Relaxed crystal structures

NiAl3O6 (P1), relaxed in r2SCAN:
{"group": "P1", "cell": {"a": 5.101, "b": 5.233, "c": 5.149, "alpha": 54.35, "beta": 55.65, "gamma": 55.93}, "sites": [["Ni", "1a", 0.352, 0.352, 0.352], ["Al", "1a", 0.1559, 0.1481, 0.152], ["Al", "1a", 0.6613, 0.6532, 0.6471], ["Al", "1a", 0.8549, 0.8552, 0.8569], ["O", "1a", 0.5643, 0.9272, 0.2526], ["O", "1a", 0.2607, 0.5565, 0.9442], ["O", "1a", 0.9479, 0.2564, 0.5616], ["O", "1a", 0.4438, 0.058, 0.7603], ["O", "1a", 0.7596, 0.4465, 0.0552], ["O", "1a", 0.0403, 0.7734, 0.4562]]}

AlWO4 (Cmmm), no spin, relaxed in r2SCAN:
{"group": "Cmmm", "cell": {"a": 6.333, "b": 6.637, "c": 2.825}, "sites": [["W", "2a", 0, 0, 0], ["Al", "2c", 0.5, 0, 0.5], ["O", "4g", 0.3007, 0, 0], ["O", "4j", 0, 0.2146, 0.5]]}

Al6NbW2O9 (P-3), no spin, relaxed in r2SCAN:
{"group": "P-3", "cell": {"a": 4.723, "c": 18.738}, "sites": [["Al", "2d", "1/3", "2/3", 0.0127], ["Al", "2c", 0, 0, 0.103], ["Al", "2d", "1/3", "2/3", 0.8713], ["Al", "2d", "1/3", "2/3", 0.2223], ["Al", "2c", 0, 0, 0.2427], ["Al", "2d", "1/3", "2/3", 0.6686], ["Nb", "2d", "1/3", "2/3", 0.3843], ["W", "2c", 0, 0, 0.4366], ["W", "2d", "1/3", "2/3", 0.527], ["O", "6g", 0.3599, 0.3331, 0.058], ["O", "6g", 0.3074, -0.001, 0.1741], ["O", "6g", 0.024, 0.6708, 0.2897]]}

Al6Ta2WO9 (P321), relaxed in r2SCAN:
{"group": "P321", "cell": {"a": 4.731, "c": 83.585}, "sites": [["Al", "2d", "1/3", "2/3", 0.0101], ["Al", "2c", 0, 0, 0.0158], ["Al", "2d", "1/3", "2/3", 0.9639], ["Al", "2d", "1/3", "2/3", 0.0418], ["Al", "2c", 0, 0, 0.0621], ["Al", "2d", "1/3", "2/3", 0.9322], ["Al", "2d", "1/3", "2/3", 0.0881], ["Al", "2c", 0, 0, 0.0938], ["Al", "2d", "1/3", "2/3", 0.8859], ["Al", "2d", "1/3", "2/3", 0.1198], ["Al", "2c", 0, 0, 0.1401], ["Al", "2d", "1/3", "2/3", 0.8542], ["Al", "2d", "1/3", "2/3", 0.1661], ["Al", "2c", 0, 0, 0.1718], ["Al", "2d", "1/3", "2/3", 0.8079], ["Al", "2d", "1/3", "2/3", 0.1977], ["Al", "2c", 0, 0, 0.218], ["Al", "2d", "1/3", "2/3", 0.7763], ["Al", "2d", "1/3", "2/3", 0.244], ["Al", "2c", 0, 0, 0.2497], ["Al", "2d", "1/3", "2/3", 0.73], ["Al", "2d", "1/3", "2/3", 0.2757], ["Al", "2c", 0, 0, 0.2959], ["Al", "2d", "1/3", "2/3", 0.6983], ["Al", "2d", "1/3", "2/3", 0.3226], ["Al", "2c", 0, 0, 0.3272], ["Al", "2d", "1/3", "2/3", 0.6524], ["Ta", "2d", "1/3", "2/3", 0.3588], ["Ta", "2c", 0, 0, 0.3702], ["Ta", "2d", "1/3", "2/3", 0.6197], ["Ta", "2d", "1/3", "2/3", 0.3915], ["Ta", "2c", 0, 0, 0.4032], ["W", "2d", "1/3", "2/3", 0.5867], ["Ta", "2d", "1/3", "2/3", 0.4248], ["W", "2c", 0, 0, 0.4352], ["Ta", "2d", "1/3", "2/3", 0.554], ["W", "2d", "1/3", "2/3", 0.4569], ["Ta", "2c", 0, 0, 0.4677], ["W", "2d", "1/3", "2/3", 0.5216], ["Ta", "2d", "1/3", "2/3", 0.4892], ["W", "1b", 0, 0, 0.5], ["O", "3e", 0.3067, 0, 0], ["O", "6g", 0.0266, 0.6667, 0.026], ["O", "6g", 0.9734, 0.3333, 0.052], ["O", "6g", 0.6933, 0, 0.078], ["O", "6g", 0.6401, 0.6667, 0.1039], ["O", "6g", 0.3599, 0.3333, 0.1299], ["O", "6g", 0.3067, 0, 0.1559], ["O", "6g", 0.0266, 0.6667, 0.1819], ["O", "6g", 0.9734, 0.3333, 0.2079], ["O", "6g", 0.6933, 0, 0.2339], ["O", "6g", 0.6401, 0.6667, 0.2599], ["O", "6g", 0.36, 0.3332, 0.2858], ["O", "6g", 0.3074, -0.001, 0.3119], ["O", "6g", 0.0247, 0.6721, 0.3378]]}

Al5Ta4O9 (P-3), no spin, relaxed in r2SCAN:
{"group": "P-3", "cell": {"a": 4.781, "c": 19.273}, "sites": [["Al", "2d", "1/3", "2/3", 0.0127], ["Al", "2c", 0, 0, 0.0989], ["Al", "2d", "1/3", "2/3", 0.875], ["Al", "2d", "1/3", "2/3", 0.2147], ["Al", "2c", 0, 0, 0.2345], ["Ta", "2d", "1/3", "2/3", 0.6603], ["Ta", "2d", "1/3", "2/3", 0.3727], ["Ta", "2c", 0, 0, 0.4293], ["Ta", "2d", "1/3", "2/3", 0.5214], ["O", "6g", 0.3606, 0.3331, 0.056], ["O", "6g", 0.3074, -0.0004, 0.1684], ["O", "6g", 0.0359, 0.6838, 0.2806]]}

Al54Nb13W14O81 (P321), relaxed in r2SCAN:
{"group": "P321", "cell": {"a": 4.724, "c": 83.404}, "sites": [["Al", "2d", "1/3", "2/3", 0.0102], ["Al", "2c", 0, 0, 0.0159], ["Al", "2d", "1/3", "2/3", 0.9638], ["Al", "2d", "1/3", "2/3", 0.0419], ["Al", "2c", 0, 0, 0.0623], ["Al", "2d", "1/3", "2/3", 0.932], ["Al", "2d", "1/3", "2/3", 0.0884], ["Al", "2c", 0, 0, 0.0941], ["Al", "2d", "1/3", "2/3", 0.8856], ["Al", "2d", "1/3", "2/3", 0.1201], ["Al", "2c", 0, 0, 0.1405], ["Al", "2d", "1/3", "2/3", 0.8538], ["Al", "2d", "1/3", "2/3", 0.1665], ["Al", "2c", 0, 0, 0.1722], ["Al", "2d", "1/3", "2/3", 0.8074], ["Al", "2d", "1/3", "2/3", 0.1983], ["Al", "2c", 0, 0, 0.2187], ["Al", "2d", "1/3", "2/3", 0.7756], ["Al", "2d", "1/3", "2/3", 0.2447], ["Al", "2c", 0, 0, 0.2504], ["Al", "2d", "1/3", "2/3", 0.7292], ["Al", "2d", "1/3", "2/3", 0.2765], ["Al", "2c", 0, 0, 0.2968], ["Al", "2d", "1/3", "2/3", 0.6974], ["Al", "2d", "1/3", "2/3", 0.3236], ["Al", "2c", 0, 0, 0.3282], ["Al", "2d", "1/3", "2/3", 0.6519], ["Nb", "2d", "1/3", "2/3", 0.3599], ["W", "2c", 0, 0, 0.372], ["W", "2d", "1/3", "2/3", 0.6199], ["Nb", "2d", "1/3", "2/3", 0.3923], ["W", "2c", 0, 0, 0.4021], ["Nb", "2d", "1/3", "2/3", 0.5864], ["W", "2d", "1/3", "2/3", 0.4242], ["Nb", "2c", 0, 0, 0.4352], ["W", "2d", "1/3", "2/3", 0.554], ["Nb", "2d", "1/3", "2/3", 0.4568], ["W", "2c", 0, 0, 0.4675], ["Nb", "2d", "1/3", "2/3", 0.5215], ["W", "2d", "1/3", "2/3", 0.4891], ["Nb", "1b", 0, 0, 0.5], ["O", "3e", 0.3068, 0, 0], ["O", "6g", 0.0265, 0.6667, 0.0261], ["O", "6g", 0.9735, 0.3333, 0.0521], ["O", "6g", 0.6932, 0, 0.0782], ["O", "6g", 0.6402, 0.6667, 0.1042], ["O", "6g", 0.3598, 0.3333, 0.1303], ["O", "6g", 0.3068, 0, 0.1564], ["O", "6g", 0.0265, 0.6667, 0.1824], ["O", "6g", 0.9735, 0.3333, 0.2085], ["O", "6g", 0.6932, 0, 0.2345], ["O", "6g", 0.6402, 0.6667, 0.2606], ["O", "6g", 0.3599, 0.3331, 0.2867], ["O", "6g", 0.3073, -0.001, 0.3127], ["O", "6g", 0.0237, 0.6705, 0.3387]]}

Al8TaNb7O32 (P2), relaxed in r2SCAN:
{"group": "P2", "cell": {"a": 8.955, "b": 11.298, "c": 4.76, "beta": 90.01}, "sites": [["Ta", "1a", 0, 0.3314, 0], ["Nb", "1c", 0.5, 0.3339, 0], ["Nb", "1b", 0, 0.6669, 0.5], ["Nb", "1d", 0.5, 0.6666, 0.5], ["Nb", "2e", 0.2507, 0.167, 0.4985], ["Nb", "2e", 0.2501, 0.8329, 0.0001], ["Al", "1a", 0, 0.0658, 0], ["Al", "1c", 0.5, 0.066, 0], ["Al", "1b", 0, 0.9338, 0.5], ["Al", "1d", 0.5, 0.9335, 0.5], ["Al", "2e", 0.2492, 0.4338, 0.5014], ["Al", "2e", 0.2492, 0.5658, -0.0002], ["O", "2e", 0.1128, 0.1874, 0.8313], ["O", "2e", 0.6134, 0.1867, 0.8305], ["O", "2e", 0.8866, 0.8132, 0.6693], ["O", "2e", 0.3867, 0.813, 0.6694], ["O", "2e", 0.3633, 0.3128, 0.6699], ["O", "2e", 0.8634, 0.3133, 0.669], ["O", "2e", 0.1366, 0.6871, 0.8308], ["O", "2e", 0.6369, 0.6867, 0.8305], ["O", "2e", 0.1162, 0.0573, 0.3276], ["O", "2e", 0.6163, 0.0573, 0.3272], ["O", "2e", 0.8837, 0.9429, 0.1726], ["O", "2e", 0.3838, 0.9428, 0.1729], ["O", "2e", 0.3663, 0.4427, 0.1739], ["O", "2e", 0.8663, 0.4428, 0.172], ["O", "2e", 0.1338, 0.5574, 0.3276], ["O", "2e", 0.6338, 0.5571, 0.3268]]}

Al4TaNb3O16 (P2), relaxed in r2SCAN:
{"group": "P2", "cell": {"a": 4.477, "b": 11.296, "c": 4.76, "beta": 90.01}, "sites": [["Ta", "1a", 0, 0.3322, 0], ["Nb", "1b", 0, 0.6666, 0.5], ["Nb", "1d", 0.5, 0.1671, 0.5], ["Nb", "1c", 0.5, 0.8326, 0], ["Al", "1a", 0, 0.0656, 0], ["Al", "1b", 0, 0.9336, 0.5], ["Al", "1d", 0.5, 0.4338, 0.5], ["Al", "1c", 0.5, 0.5654, 0], ["O", "2e", 0.2259, 0.1873, 0.8312], ["O", "2e", 0.7734, 0.8131, 0.6694], ["O", "2e", 0.7268, 0.3131, 0.6694], ["O", "2e", 0.2735, 0.6869, 0.8306], ["O", "2e", 0.2326, 0.0574, 0.3275], ["O", "2e", 0.7675, 0.9429, 0.1727], ["O", "2e", 0.7328, 0.4427, 0.173], ["O", "2e", 0.2677, 0.5572, 0.3271]]}

Al4TaNb3O16 (Pm), relaxed in r2SCAN:
{"group": "Pm", "cell": {"a": 12.134, "b": 3.77, "c": 6.475, "beta": 107.74}, "sites": [["Ta", "1a", 0.1052, 0, 0.7343], ["Nb", "1a", 0.895, 0, 0.2639], ["Nb", "1b", 0.6049, 0.5, 0.7367], ["Nb", "1b", 0.3953, 0.5, 0.2632], ["Al", "1a", 0.2016, 0, 0.3206], ["Al", "1a", 0.7985, 0, 0.6769], ["Al", "1b", 0.7021, 0.5, 0.3237], ["Al", "1b", 0.2981, 0.5, 0.6761], ["O", "1a", 0.0576, 0, 0.3652], ["O", "1a", 0.9426, 0, 0.6377], ["O", "1b", 0.5572, 0.5, 0.3623], ["O", "1b", 0.4429, 0.5, 0.6378], ["O", "1a", 0.1411, 0, 0.0263], ["O", "1a", 0.8593, 0, 0.9743], ["O", "1b", 0.641, 0.5, 0.0266], ["O", "1b", 0.3589, 0.5, 0.9733], ["O", "1a", 0.2625, 0, 0.6426], ["O", "1a", 0.737, 0, 0.358], ["O", "1b", 0.7631, 0.5, 0.6417], ["O", "1b", 0.2371, 0.5, 0.3589], ["O", "1a", 0.3579, 0, 0.297], ["O", "1a", 0.6427, 0, 0.7038], ["O", "1b", 0.8575, 0.5, 0.2963], ["O", "1b", 0.1416, 0.5, 0.7029]]}

Al4TaNb3O16 (P2), relaxed in r2SCAN:
{"group": "P2", "cell": {"a": 9.361, "b": 4.763, "c": 5.201, "beta": 89.93}, "sites": [["Ta", "1a", 0, 0.3263, 0], ["Nb", "1c", 0.5, 0.1828, 0], ["Nb", "1b", 0, 0.826, 0.5], ["Nb", "1d", 0.5, 0.6819, 0.5], ["Al", "2e", 0.2497, 0.7549, -0.0692], ["Al", "2e", 0.2499, 0.254, 0.5699], ["O", "2e", 0.118, 0.1067, 0.3473], ["O", "2e", 0.6338, -0.0552, 0.3365], ["O", "2e", 0.8666, 1.0633, 0.1646], ["O", "2e", 0.381, 0.9056, 0.1514], ["O", "2e", 0.119, 0.6062, 0.1528], ["O", "2e", 0.6337, 0.4455, 0.1644], ["O", "2e", 0.8675, 0.5616, 0.3342], ["O", "2e", 0.3809, 0.405, 0.3483]]}

Al4TaNb3O16 (P2), relaxed in r2SCAN:
{"group": "P2", "cell": {"a": 9.074, "b": 5.451, "c": 4.871, "beta": 88.25}, "sites": [["Ta", "1a", 0, 0.1843, 0], ["Nb", "1c", 0.5, 0.1888, 0], ["Nb", "1b", 0, 0.8107, 0.5], ["Nb", "1d", 0.5, 0.8111, 0.5], ["Al", "2e", 0.2501, 0.6557, -0.0002], ["Al", "2e", 0.2497, 0.3428, 0.4981], ["O", "2e", 0.117, 0.1198, 0.6626], ["O", "2e", 0.6169, 0.1181, 0.6643], ["O", "2e", 0.8837, 0.8831, 0.8376], ["O", "2e", 0.3832, 0.8811, 0.8361], ["O", "2e", 0.138, 0.3915, 0.1776], ["O", "2e", 0.6386, 0.3895, 0.1806], ["O", "2e", 0.8609, 0.6117, 0.3215], ["O", "2e", 0.3613, 0.61, 0.3199]]}
